Relaxed structures from a DFT study of interstitial H in amorphous In-Ga oxide (In:Ga = 1:1)

They can include metastable forms and reference structures, such as a clean host or a free molecule. Learned potentials proposed many of the starting structures, and made any amorphous part.

A periodic cell (Ga36HIn36O108, charge -1), relaxed in r2SCAN:
181
Lattice="13.1634 0 0 0 13.1634 0 0 0 13.1634" pbc="T T T"
In 8.713 6.687 0.116
O 11.771 10.685 0.317
O 11.822 3.13 0.395
In 0.691 10.141 0.467
Ga 8.584 12.19 0.524
O 2.557 9.187 0.591
Ga 2.13 0.41 0.663
O 7.488 5.088 0.848
O 6.728 12.559 0.776
O 10.335 5.494 0.877
O 10.338 8.118 0.886
O 10.223 0.07 1.059
O 3.885 0.745 1.245
O 6.133 2.662 1.186
O 1.571 11.964 1.2
O 1.178 1.882 1.261
O 9.354 2.799 1.377
Ga 5.492 5.439 1.569
In 2.725 7.331 1.624
Ga 5.928 8.576 1.678
In 4.857 11.986 1.748
Ga 4.417 2.43 1.805
O 3.976 4.261 1.811
Ga 10.863 3.783 1.936
O 4.796 7.156 1.937
O 7.608 7.722 1.892
O 9.167 11.107 1.906
Ga 11.121 6.752 2.139
In 11.329 11.539 2.28
Ga 9.774 1.089 2.534
In 9.087 9.204 2.486
O 5.796 10.206 2.508
O 1.79 5.704 2.577
O 0.124 10.22 2.58
In 7.618 3.363 2.68
O 8.011 1.25 2.892
O 11.821 5.089 2.874
O 12.851 12.764 2.963
In 0.209 1.599 3.121
O 11.225 2.238 3.107
Ga 1.304 11.745 3.136
O 6.495 5.231 3.177
O 12.591 7.451 3.214
Ga 2.725 4.185 3.25
O 2.255 8.49 3.276
O 3.256 11.408 3.267
Ga 8.017 6.344 3.367
O 9.762 7.348 3.383
O 3.826 2.342 3.554
Ga 0.255 5.694 3.557
O 9.112 4.762 3.691
O 1.025 3.49 3.773
Ga 0.538 8.92 3.828
O 5.572 12.697 3.779
O 10.685 10.075 3.887
O 10.255 12.962 3.931
O 7.829 9.639 4.19
O 1.747 0.274 4.304
Ga 6.328 10.87 4.26
Ga 3.221 9.715 4.359
O 6.555 2.789 4.542
In 3.772 0.243 4.571
In 7.185 0.734 4.699
O 3.618 4.702 4.792
O 1.488 10.446 4.856
O 7.463 7.11 5.018
In 10.937 8.277 5.007
Ga 4.812 3.254 5.064
In 10.854 1.455 5.173
O 4.907 10.065 5.204
In 9.556 11.386 5.181
O 12.855 1.575 5.293
O 7.56 11.911 5.301
Ga 9.921 4.949 5.391
O 0.748 5.637 5.378
O 3.322 8.145 5.609
O 12.923 8.568 5.643
O 8.943 1.808 5.702
In 0.404 3.515 5.846
Ga 7.983 8.747 5.779
O 11.143 3.623 5.931
O 10.962 6.409 5.931
O 4.43 1.683 5.993
Ga 6.642 5.823 6.049
Ga 1.072 0.434 6.082
In 2.904 6.148 6.172
O 8.329 4.998 6.43
O 9.626 9.389 6.389
O 5.707 4.256 6.529
Ga 4.882 8.591 6.498
O 13.067 12.306 6.603
In 0.453 10.294 6.685
In 7.483 3.113 6.81
O 2.853 12.75 6.843
O 7.012 0.997 6.86
O 5.199 6.711 6.86
O 10.15 12.78 6.87
O 1.538 2.079 6.964
In 12.846 6.599 7.002
O 6.718 9.006 7.036
Ga 8.914 0.861 7.495
O 1.634 7.044 7.677
In 3.401 1.48 7.756
O 13.076 4.408 7.79
O 3.032 4.609 7.755
In 11.183 3.454 8.08
O 4.324 9.327 8.13
O 5.569 11.626 8.1
O 9.233 2.617 8.201
O 11.991 10.321 8.194
In 3.389 11.207 8.2
Ga 6.326 0.087 8.287
In 11.812 12.55 8.254
O 1.542 10.224 8.44
In 4.943 5.107 8.498
Ga 6.604 10.137 8.506
O 11.743 1.534 8.682
O 12.154 7.54 8.737
In 10.103 9.739 8.836
O 6.856 3.634 8.892
O 5.146 1.294 8.96
H 6.604 6.22 8.99
O 7.968 0.386 9.089
In 1.454 3.691 9.07
O 9.34 7.799 9.11
O 8.259 10.62 9.101
O 10.38 4.988 9.27
Ga 2.11 6.718 9.385
O 2.559 2.012 9.576
Ga 10.772 6.753 9.622
O 3.978 6.772 9.726
O 0.282 12.966 9.673
Ga 4.459 8.524 9.794
In 0.092 9.338 9.757
O 10.526 11.907 9.87
In 8.69 3.76 9.973
O 6.296 8.9 9.961
O 3.296 12.272 10.034
Ga 5.795 2.608 10.077
In 7.633 7.166 10.098
Ga 12.581 1.333 10.334
O 4.588 3.973 10.278
O 1.842 5.221 10.406
O 1.192 7.795 10.581
In 8.529 12.268 10.556
Ga 1.584 12.272 10.75
O 0.141 2.933 10.772
O 11.366 9.457 10.895
O 3.646 9.665 10.877
O 6.348 11.689 10.912
Ga 3.146 1.802 11.284
O 8.065 5.399 11.278
Ga 4.686 12.327 11.299
O 10.108 3.225 11.377
O 0.611 10.859 11.441
O 6.989 2.846 11.533
O 10.862 6.787 11.506
O 4.877 1.064 11.585
In 11.633 11.576 11.629
O 11.744 0.536 11.777
In 3.513 5.051 11.76
In 7.035 9.882 11.832
O 8.063 8.073 11.93
O 1.977 0.494 11.974
O 8.525 0.529 12.249
In 11.227 4.787 12.159
Ga 0.883 6.835 12.159
O 8.789 10.989 12.236
O 2.771 3.176 12.435
Ga 6.841 4.497 12.384
Ga 11.331 8.449 12.474
O 0.031 5.257 12.586
Ga 3.85 9.749 12.652
In 10.293 1.693 12.782
In 0.687 3.245 12.848
O 5.282 5.354 12.795
In 6.626 1.214 12.936
O 2.543 6.514 12.876
O 4.119 11.58 12.902
O 13.067 8.15 13.066
O 5.566 9.113 13.1

A periodic cell (Ga36HIn36O108, charge -1), relaxed in HSE06:
181
Lattice="13.1634 0 0 0 13.1634 0 0 0 13.1634" pbc="T T T"
In 8.69 6.717 0.136
O 11.81 10.761 0.341
O 11.806 3.139 0.38
In 0.686 10.135 0.481
Ga 8.559 12.2 0.533
O 2.538 9.159 0.564
Ga 2.113 0.411 0.663
O 7.469 5.125 0.784
O 6.718 12.605 0.804
O 10.32 5.516 0.876
O 10.337 8.123 0.866
O 10.191 0.095 1.058
O 1.139 1.875 1.239
O 6.146 2.643 1.221
O 1.578 11.958 1.193
O 3.858 0.751 1.273
O 9.353 2.819 1.404
Ga 5.497 5.426 1.537
In 2.735 7.327 1.625
Ga 5.927 8.58 1.677
Ga 4.435 2.42 1.834
O 3.981 4.243 1.827
In 4.844 12.001 1.751
Ga 10.872 3.791 1.928
O 4.804 7.147 1.911
O 7.613 7.736 1.894
O 9.184 11.111 1.888
Ga 11.113 6.767 2.138
In 11.33 11.564 2.286
Ga 9.78 1.102 2.537
In 9.084 9.226 2.496
O 5.759 10.215 2.489
O 1.805 5.714 2.604
O 0.138 10.227 2.592
In 7.62 3.361 2.709
O 11.837 5.102 2.842
O 8.036 1.28 2.946
O 12.871 12.77 2.955
In 0.225 1.595 3.126
O 11.246 2.248 3.094
O 6.52 5.215 3.125
Ga 1.315 11.742 3.126
O 12.598 7.46 3.201
Ga 2.739 4.197 3.264
O 2.26 8.497 3.267
O 3.247 11.413 3.268
Ga 8.014 6.351 3.375
O 9.766 7.373 3.375
O 3.862 2.335 3.581
Ga 0.253 5.721 3.55
O 9.108 4.785 3.716
O 1.062 3.461 3.78
Ga 0.546 8.927 3.833
O 5.558 12.705 3.796
O 10.674 10.101 3.876
O 10.283 12.987 3.941
O 7.757 9.594 4.14
Ga 6.312 10.866 4.239
O 1.753 0.267 4.327
Ga 3.221 9.718 4.355
In 3.772 0.278 4.564
O 6.571 2.788 4.591
In 7.186 0.723 4.714
O 3.624 4.695 4.811
O 1.497 10.427 4.878
O 7.482 7.085 5.038
In 10.925 8.302 5.006
In 10.857 1.519 5.14
Ga 4.822 3.254 5.099
O 4.899 10.059 5.191
In 9.589 11.413 5.201
O 7.588 11.895 5.237
O 12.852 1.582 5.3
Ga 9.919 4.973 5.409
O 0.738 5.624 5.368
O 3.351 8.114 5.589
O 12.904 8.586 5.633
O 8.96 1.772 5.73
Ga 7.965 8.763 5.746
In 0.449 3.502 5.841
O 11.132 3.636 5.926
O 10.97 6.429 5.918
O 4.419 1.682 6.016
Ga 1.067 0.424 6.093
Ga 6.677 5.831 6.116
In 2.891 6.153 6.161
O 9.605 9.399 6.319
O 8.344 4.982 6.465
Ga 4.884 8.595 6.496
O 5.722 4.266 6.556
O 13.07 12.296 6.629
In 0.448 10.288 6.693
In 7.492 3.096 6.813
O 7.021 0.979 6.868
O 5.231 6.725 6.886
O 2.848 12.739 6.881
O 10.132 12.722 6.913
O 1.553 2.062 6.96
In 12.84 6.591 6.988
O 6.718 9.036 7.017
Ga 8.926 0.841 7.503
O 3.014 4.643 7.743
O 1.615 7.042 7.657
In 3.401 1.445 7.771
O 13.086 4.372 7.771
In 11.194 3.426 8.057
O 4.307 9.334 8.116
O 5.58 11.624 8.121
O 9.251 2.593 8.203
O 11.983 10.306 8.224
In 3.386 11.201 8.212
Ga 6.332 0.087 8.304
In 11.803 12.529 8.267
O 1.536 10.214 8.438
In 4.913 5.142 8.482
Ga 6.628 10.142 8.502
O 11.74 1.512 8.677
O 12.175 7.509 8.734
O 6.896 3.622 8.881
O 5.156 1.297 8.975
H 6.625 6.226 8.96
In 10.129 9.76 8.977
O 7.979 0.356 9.089
In 1.458 3.689 9.065
O 9.366 7.81 9.124
O 8.268 10.603 9.146
O 10.394 4.968 9.228
Ga 2.1 6.72 9.364
O 2.584 2.033 9.572
Ga 10.783 6.726 9.591
O 3.962 6.795 9.694
O 0.258 12.948 9.698
Ga 4.463 8.534 9.776
In 0.104 9.333 9.762
In 8.714 3.769 9.944
O 6.298 8.892 9.938
O 10.528 11.891 9.916
Ga 5.804 2.646 10.044
O 3.287 12.254 10.044
In 7.647 7.17 10.074
O 4.609 4.017 10.248
Ga 12.565 1.326 10.331
O 1.851 5.22 10.381
O 1.185 7.783 10.574
In 8.518 12.27 10.581
O 0.154 2.911 10.755
Ga 1.578 12.262 10.753
O 11.375 9.456 10.914
O 3.668 9.656 10.886
O 6.336 11.677 10.926
O 8.052 5.396 11.215
Ga 3.139 1.781 11.285
Ga 4.677 12.311 11.315
O 10.082 3.249 11.394
O 0.609 10.849 11.438
O 6.944 2.85 11.534
O 10.868 6.764 11.475
O 4.85 1.035 11.613
In 3.491 5.035 11.749
In 11.666 11.598 11.651
O 11.714 0.556 11.774
In 7.022 9.866 11.815
O 8.054 8.062 11.913
O 1.971 0.481 11.973
In 11.206 4.795 12.18
Ga 0.881 6.829 12.157
O 8.504 0.542 12.25
Ga 6.831 4.527 12.327
O 8.737 10.995 12.251
O 2.745 3.171 12.404
Ga 11.326 8.389 12.446
O 0.019 5.244 12.546
Ga 3.852 9.739 12.66
In 10.267 1.705 12.78
In 0.667 3.236 12.824
O 5.251 5.321 12.777
In 6.606 1.231 12.928
O 2.523 6.482 12.89
O 4.123 11.563 12.919
O 13.056 8.147 13.05
O 5.57 9.106 13.097

A periodic cell (Ga36HIn36O108, charge -1), relaxed in r2SCAN:
181
Lattice="13.1634 0 0 0 13.1634 0 0 0 13.1634" pbc="T T T"
In 8.645 6.619 0.023
O 11.759 3.134 0.307
O 11.782 10.701 0.343
In 0.711 10.136 0.462
Ga 8.539 12.157 0.483
Ga 2.114 0.453 0.594
O 2.619 9.214 0.692
O 10.305 5.497 0.79
O 6.689 12.545 0.772
O 7.442 5.042 0.879
O 10.327 8.132 0.894
O 10.155 0.071 1.038
O 1.478 12.03 1.105
O 3.873 0.749 1.172
O 6.089 2.681 1.159
O 1.144 1.887 1.253
O 9.299 2.794 1.337
Ga 5.457 5.437 1.593
In 2.724 7.344 1.685
Ga 5.93 8.562 1.681
In 4.83 11.995 1.682
Ga 4.374 2.432 1.766
Ga 10.81 3.835 1.815
O 3.907 4.252 1.807
O 4.781 7.157 1.94
O 7.586 7.689 1.878
O 9.076 11.089 1.886
Ga 11.058 6.748 2.094
In 11.212 11.576 2.237
Ga 9.712 1.132 2.49
In 9.067 9.174 2.455
O 5.62 10.175 2.528
O 1.737 5.728 2.564
O 0.32 10.177 2.615
In 7.593 3.401 2.667
O 11.8 5.119 2.799
O 7.944 1.27 2.864
O 12.76 12.757 2.911
Ga 1.239 11.835 3.012
In 0.104 1.607 3.059
O 11.162 2.284 3.058
O 3.186 11.498 3.094
Ga 2.633 4.165 3.195
O 6.437 5.218 3.189
O 12.589 7.492 3.251
O 9.735 7.345 3.393
O 3.852 2.297 3.522
Ga 7.948 6.325 3.464
Ga 0.204 5.725 3.551
O 2.436 8.357 3.573
O 0.954 3.478 3.716
O 9.087 4.77 3.7
O 10.68 10.098 3.819
O 5.506 12.65 3.813
Ga 0.64 8.903 3.913
O 10.189 12.997 3.906
O 7.699 9.549 4.103
Ga 3.228 9.968 4.112
O 1.715 0.246 4.227
Ga 6.301 10.844 4.217
In 3.746 0.351 4.576
O 6.569 2.795 4.567
In 7.172 0.708 4.679
O 3.531 4.603 4.739
In 10.98 8.268 4.945
Ga 4.846 3.313 5.029
O 1.596 10.403 4.958
In 10.796 1.497 5.145
O 12.8 1.535 5.207
O 7.507 7.069 5.165
O 4.765 9.958 5.154
In 9.59 11.409 5.189
O 7.558 11.86 5.241
Ga 9.902 4.951 5.414
O 0.765 5.612 5.355
O 8.898 1.815 5.7
O 12.952 8.576 5.672
Ga 8.025 8.758 5.719
In 0.315 3.48 5.794
O 11.005 6.402 5.91
Ga 1.045 0.412 6.01
O 4.439 1.766 5.988
O 11.138 3.615 5.964
O 4.759 6.922 6.136
In 2.955 5.801 6.293
O 9.652 9.427 6.271
O 5.649 4.395 6.516
O 8.363 4.952 6.46
Ga 6.657 6.002 6.454
Ga 4.981 8.665 6.486
O 13.037 12.311 6.577
In 7.405 3.141 6.745
In 0.429 10.317 6.71
O 6.972 0.984 6.826
O 2.874 12.785 6.78
O 1.49 2.044 6.851
O 10.119 12.817 6.874
In 12.901 6.592 6.977
O 6.744 9.089 6.97
Ga 8.875 0.909 7.502
O 1.78 6.932 7.624
In 3.352 1.61 7.711
O 13.123 4.39 7.723
O 3.112 4.299 7.825
O 4.186 9.226 8.042
O 5.574 11.542 8.033
In 3.395 11.217 8.135
Ga 6.269 0.047 8.218
O 9.223 2.652 8.217
In 11.181 3.486 8.151
O 12.009 10.377 8.224
In 11.786 12.581 8.244
O 6.432 6.386 8.29
O 1.561 10.235 8.433
Ga 6.682 10.134 8.513
O 11.776 1.551 8.685
In 4.983 4.88 8.663
O 12.322 7.612 8.702
O 5.029 1.149 8.944
O 6.685 3.431 8.884
H 8.734 5.419 9
O 9.519 7.812 9.025
In 10.18 9.781 8.988
O 7.896 0.369 9.063
In 1.358 3.663 9.12
O 8.309 10.621 9.104
Ga 2.13 6.718 9.407
O 2.419 1.93 9.549
O 11.107 4.969 9.626
Ga 10.952 6.801 9.622
O 3.992 6.665 9.737
Ga 4.528 8.416 9.706
O 0.225 12.914 9.721
In 7.76 7.005 9.85
O 6.355 8.803 9.841
In 0.154 9.376 9.782
In 8.545 3.843 9.932
O 10.516 11.938 9.899
O 3.295 12.165 10.02
Ga 5.744 2.385 10.144
Ga 12.573 1.316 10.353
O 4.476 3.724 10.419
O 1.836 5.204 10.398
In 8.496 12.273 10.546
O 1.217 7.791 10.593
Ga 1.601 12.274 10.738
O 0.078 2.938 10.805
O 3.721 9.5 10.867
O 11.41 9.501 10.915
O 6.331 11.592 10.851
Ga 3.145 1.87 11.225
O 7.827 5.413 11.333
Ga 4.688 12.269 11.264
O 9.93 3.237 11.351
O 4.874 1.023 11.547
O 6.958 2.79 11.55
O 10.897 6.859 11.508
O 0.651 10.852 11.461
In 11.665 11.61 11.647
In 7.077 9.76 11.736
O 11.715 0.559 11.801
In 3.458 5.033 11.811
O 8.161 8.012 11.753
O 2 0.517 11.917
In 11.262 4.758 11.891
O 8.472 0.491 12.238
Ga 0.866 6.844 12.183
O 8.764 10.96 12.206
O 2.71 3.155 12.466
Ga 6.744 4.406 12.45
Ga 11.319 8.454 12.487
O 0.003 5.269 12.575
Ga 3.887 9.668 12.637
In 10.21 1.714 12.731
O 5.21 5.317 12.842
In 0.636 3.263 12.871
O 2.523 6.54 12.911
O 4.096 11.521 12.856
In 6.6 1.202 12.962
O 13.075 8.184 13.069
O 5.626 9.094 13.094

A periodic cell (Ga36HIn36O108, charge -1), relaxed in HSE06:
181
Lattice="13.1634 0 0 0 13.1634 0 0 0 13.1634" pbc="T T T"
In 8.612 6.631 0.028
O 11.731 3.153 0.274
O 11.822 10.779 0.375
In 0.702 10.131 0.481
Ga 8.51 12.174 0.491
Ga 2.101 0.466 0.588
O 2.6 9.191 0.654
O 7.406 5.068 0.833
O 10.276 5.523 0.782
O 6.675 12.593 0.804
O 10.335 8.146 0.881
O 10.125 0.099 1.033
O 1.512 12.022 1.088
O 3.848 0.76 1.196
O 1.095 1.883 1.216
O 6.098 2.661 1.212
O 9.292 2.816 1.352
Ga 5.46 5.424 1.582
In 2.736 7.346 1.677
Ga 5.934 8.567 1.673
In 4.816 12.009 1.687
Ga 4.394 2.414 1.828
Ga 10.806 3.86 1.787
O 3.915 4.228 1.852
O 4.79 7.151 1.92
O 7.595 7.705 1.868
O 9.083 11.101 1.873
Ga 11.044 6.767 2.082
In 11.2 11.622 2.241
Ga 9.718 1.158 2.484
In 9.07 9.197 2.453
O 5.618 10.19 2.499
O 1.743 5.75 2.592
O 0.364 10.191 2.643
In 7.592 3.403 2.699
O 11.82 5.146 2.746
O 7.973 1.307 2.92
O 12.782 12.78 2.868
In 0.106 1.618 3.048
O 11.177 2.31 3.037
Ga 1.256 11.853 2.977
O 3.187 11.489 3.104
Ga 2.632 4.199 3.218
O 6.464 5.215 3.164
O 12.587 7.521 3.257
O 9.737 7.37 3.38
Ga 0.192 5.773 3.549
Ga 7.956 6.337 3.465
O 2.446 8.363 3.548
O 3.886 2.263 3.573
O 0.989 3.443 3.721
O 9.092 4.791 3.711
O 10.679 10.129 3.8
O 5.497 12.649 3.834
Ga 0.663 8.917 3.94
O 10.223 13.026 3.904
O 7.661 9.518 4.067
Ga 3.234 9.962 4.121
O 1.721 0.211 4.247
Ga 6.302 10.842 4.191
In 3.745 0.34 4.605
O 6.569 2.789 4.609
In 7.17 0.702 4.695
O 3.523 4.581 4.776
In 10.981 8.291 4.929
O 1.638 10.331 5.031
In 10.796 1.568 5.103
Ga 4.834 3.282 5.073
O 4.786 9.941 5.131
O 12.793 1.539 5.201
O 7.521 7.057 5.173
In 9.62 11.435 5.189
O 7.589 11.853 5.178
O 0.741 5.597 5.342
Ga 9.9 4.971 5.426
O 8.917 1.787 5.725
O 12.932 8.588 5.678
Ga 8.018 8.765 5.689
In 0.357 3.466 5.788
O 11.004 6.421 5.894
Ga 1.017 0.396 6
O 4.432 1.737 6.031
O 11.137 3.63 5.96
O 4.769 6.929 6.143
O 9.644 9.432 6.204
In 2.974 5.818 6.304
O 5.656 4.389 6.534
O 8.361 4.933 6.463
Ga 6.672 5.989 6.462
Ga 4.999 8.672 6.478
O 13.042 12.286 6.601
In 0.436 10.298 6.742
O 6.99 0.968 6.835
O 1.512 2.008 6.833
In 7.41 3.125 6.753
O 2.884 12.739 6.807
O 10.106 12.761 6.909
In 12.896 6.588 6.957
O 6.757 9.098 6.963
Ga 8.896 0.895 7.508
O 1.764 6.933 7.603
In 3.34 1.509 7.732
O 13.14 4.348 7.708
O 3.11 4.363 7.839
O 4.191 9.228 8.028
In 11.196 3.457 8.133
O 5.591 11.538 8.052
Ga 6.287 0.042 8.234
O 9.233 2.645 8.217
In 3.4 11.192 8.155
O 6.449 6.377 8.293
O 12.005 10.355 8.261
In 11.775 12.552 8.255
Ga 6.705 10.133 8.51
O 1.559 10.225 8.46
O 11.754 1.52 8.678
In 4.99 4.891 8.66
O 12.332 7.576 8.696
O 6.699 3.426 8.886
O 5.048 1.142 8.959
H 8.769 5.441 8.983
O 9.531 7.822 9.039
O 7.921 0.34 9.061
In 1.384 3.671 9.11
In 10.194 9.787 9.085
O 8.318 10.6 9.148
Ga 2.127 6.718 9.385
O 2.445 1.949 9.542
O 11.112 4.939 9.599
Ga 10.95 6.769 9.586
O 3.983 6.688 9.704
Ga 4.53 8.425 9.695
O 0.213 12.907 9.732
In 7.766 7.02 9.84
O 6.356 8.801 9.83
In 0.155 9.364 9.798
In 8.552 3.869 9.898
O 10.522 11.919 9.943
O 3.29 12.162 10.023
Ga 5.735 2.405 10.14
Ga 12.555 1.308 10.341
O 4.493 3.761 10.407
O 1.839 5.21 10.383
O 1.214 7.779 10.585
In 8.492 12.271 10.565
Ga 1.595 12.26 10.735
O 0.09 2.917 10.774
O 3.739 9.506 10.865
O 11.42 9.498 10.948
O 6.324 11.593 10.862
Ga 3.13 1.849 11.229
O 7.784 5.425 11.285
Ga 4.684 12.271 11.268
O 9.884 3.264 11.36
O 10.891 6.836 11.474
O 0.644 10.848 11.464
O 4.853 1.022 11.557
O 6.918 2.795 11.566
In 7.063 9.757 11.726
In 11.693 11.627 11.671
O 11.683 0.577 11.789
In 3.429 5.017 11.805
O 8.149 8.01 11.752
O 1.995 0.501 11.912
In 11.24 4.758 11.872
O 8.448 0.503 12.24
Ga 0.862 6.837 12.177
O 8.713 10.969 12.223
O 2.673 3.152 12.433
Ga 6.714 4.434 12.407
O 13.148 5.26 12.53
Ga 11.315 8.397 12.465
Ga 3.889 9.674 12.635
In 10.18 1.729 12.719
In 0.606 3.258 12.835
O 5.164 5.281 12.845
O 2.496 6.505 12.927
O 4.113 11.52 12.864
In 6.581 1.224 12.967
O 13.067 8.18 13.058
O 5.624 9.089 13.085

A periodic cell (Ga36HIn36O108, charge -1), relaxed in r2SCAN:
181
Lattice="13.1634 0 0 0 13.1634 0 0 0 13.1634" pbc="T T T"
In 8.799 6.683 0.03
O 11.865 3.147 0.377
O 11.772 10.691 0.355
In 0.682 10.149 0.455
Ga 8.565 12.131 0.465
Ga 2.147 0.456 0.585
O 7.835 4.975 0.699
O 2.575 9.243 0.705
O 10.486 5.506 0.844
O 6.722 12.537 0.774
O 10.328 8.129 0.873
O 10.217 0.034 1.041
O 1.486 12.037 1.09
O 3.901 0.74 1.181
O 6.122 2.655 1.189
O 1.223 1.913 1.265
O 9.401 2.758 1.351
Ga 5.303 5.402 1.654
In 2.652 7.367 1.679
Ga 5.904 8.53 1.679
In 4.864 12 1.692
Ga 4.411 2.398 1.802
O 3.843 4.195 1.818
Ga 10.891 3.807 1.888
O 7.569 7.678 1.909
O 9.103 11.081 1.887
O 4.717 7.147 1.967
Ga 11.125 6.75 2.143
In 11.24 11.558 2.262
Ga 9.761 1.101 2.49
In 9.052 9.171 2.451
O 5.69 10.172 2.506
In 7.655 3.37 2.6
O 1.723 5.72 2.577
O 0.302 10.191 2.631
O 7.987 1.241 2.837
O 11.78 5.098 2.948
O 12.783 12.764 2.901
O 6.499 5.174 3.017
Ga 1.259 11.842 2.994
In 0.15 1.601 3.063
O 11.207 2.249 3.087
O 3.194 11.47 3.084
Ga 2.612 4.145 3.225
O 12.604 7.492 3.25
Ga 7.961 6.317 3.406
O 9.747 7.345 3.371
O 3.864 2.267 3.551
Ga 0.214 5.707 3.603
O 2.414 8.355 3.579
O 0.955 3.466 3.747
O 9.066 4.763 3.713
O 5.504 12.64 3.812
Ga 0.637 8.929 3.941
O 10.667 10.083 3.863
O 10.217 12.961 3.9
O 7.753 9.557 4.139
Ga 3.227 9.958 4.124
O 1.725 0.224 4.237
Ga 6.311 10.827 4.214
O 6.575 2.788 4.523
In 3.749 0.324 4.617
In 7.174 0.706 4.644
O 3.546 4.606 4.744
In 10.986 8.248 4.932
Ga 4.839 3.271 5.026
O 1.609 10.39 4.99
O 7.48 7.025 5.119
O 4.793 9.926 5.109
In 10.821 1.451 5.154
O 12.815 1.523 5.218
In 9.569 11.399 5.181
O 7.553 11.862 5.231
Ga 9.902 4.946 5.412
O 0.737 5.586 5.399
O 8.916 1.792 5.659
O 12.926 8.596 5.677
Ga 7.994 8.699 5.725
In 0.311 3.475 5.834
O 11.156 3.608 5.942
O 10.989 6.398 5.894
Ga 1.037 0.398 6.025
O 4.448 1.743 6.02
O 4.753 6.923 6.115
In 2.919 5.838 6.285
O 9.636 9.342 6.334
Ga 6.63 5.988 6.432
O 5.686 4.346 6.474
O 8.387 4.964 6.513
Ga 4.958 8.672 6.496
O 13.011 12.309 6.599
In 7.462 3.118 6.683
In 0.416 10.324 6.73
O 6.992 0.971 6.801
O 1.494 2.045 6.835
O 2.843 12.782 6.794
O 10.113 12.786 6.86
In 12.826 6.58 7.047
O 6.736 9.051 6.98
Ga 8.854 0.851 7.49
O 1.675 6.944 7.582
In 3.319 1.596 7.733
O 3.14 4.311 7.781
O 13.089 4.426 7.819
O 4.168 9.303 7.998
O 5.567 11.579 8
In 11.189 3.445 8.097
Ga 6.256 0.07 8.205
O 9.243 2.583 8.174
O 11.906 10.371 8.211
In 3.363 11.217 8.165
O 6.354 6.295 8.274
In 11.761 12.578 8.284
O 1.489 10.238 8.484
Ga 6.661 10.171 8.498
In 5.048 4.69 8.581
O 11.906 7.629 8.645
In 10.067 9.485 8.58
O 11.79 1.557 8.69
O 5.038 1.194 8.931
O 6.791 3.369 8.856
O 8.368 10.615 8.985
O 7.881 0.356 9.071
O 9.149 7.678 9.077
In 1.446 3.846 9.194
Ga 2.339 7.06 9.331
O 10.433 4.924 9.362
O 2.437 2.042 9.559
Ga 10.624 6.727 9.629
O 0.293 12.969 9.663
Ga 4.32 8.343 9.759
O 6.216 8.944 9.824
In 0.004 9.423 9.796
In 8.656 3.67 9.927
In 7.325 7.073 9.982
O 10.558 12.149 9.988
O 3.292 12.247 10.006
Ga 5.831 2.351 10.163
Ga 12.649 1.359 10.332
O 2.188 5.43 10.281
O 4.585 3.716 10.415
O 0.986 7.748 10.463
In 8.531 12.207 10.509
Ga 1.6 12.307 10.745
O 0.104 3.026 10.767
O 6.346 11.641 10.843
O 5.119 6.77 10.872
O 11.334 9.512 10.935
O 3.718 9.654 10.874
O 7.868 5.306 11.011
Ga 3.204 1.917 11.213
Ga 4.688 12.282 11.252
O 10.06 3.211 11.399
O 4.922 1.045 11.544
O 10.759 6.796 11.521
O 0.619 10.898 11.466
O 7.063 2.761 11.552
In 6.974 9.793 11.749
In 11.65 11.643 11.673
In 3.638 5.118 11.798
H 5.373 7.075 11.76
O 2.04 0.568 11.911
O 11.915 0.608 11.867
O 7.895 7.938 11.866
In 11.268 4.759 12.066
Ga 0.919 6.862 12.093
O 8.547 0.457 12.245
O 8.715 10.905 12.204
O 2.762 3.249 12.401
Ga 6.928 4.441 12.388
O 0.076 5.268 12.429
Ga 11.339 8.459 12.465
Ga 3.83 9.724 12.649
In 10.322 1.663 12.754
In 0.711 3.267 12.847
O 2.563 6.585 12.884
O 4.118 11.564 12.873
In 6.666 1.196 12.967
O 5.353 5.183 12.982
O 13.085 8.154 13.051
O 5.535 9.052 13.103
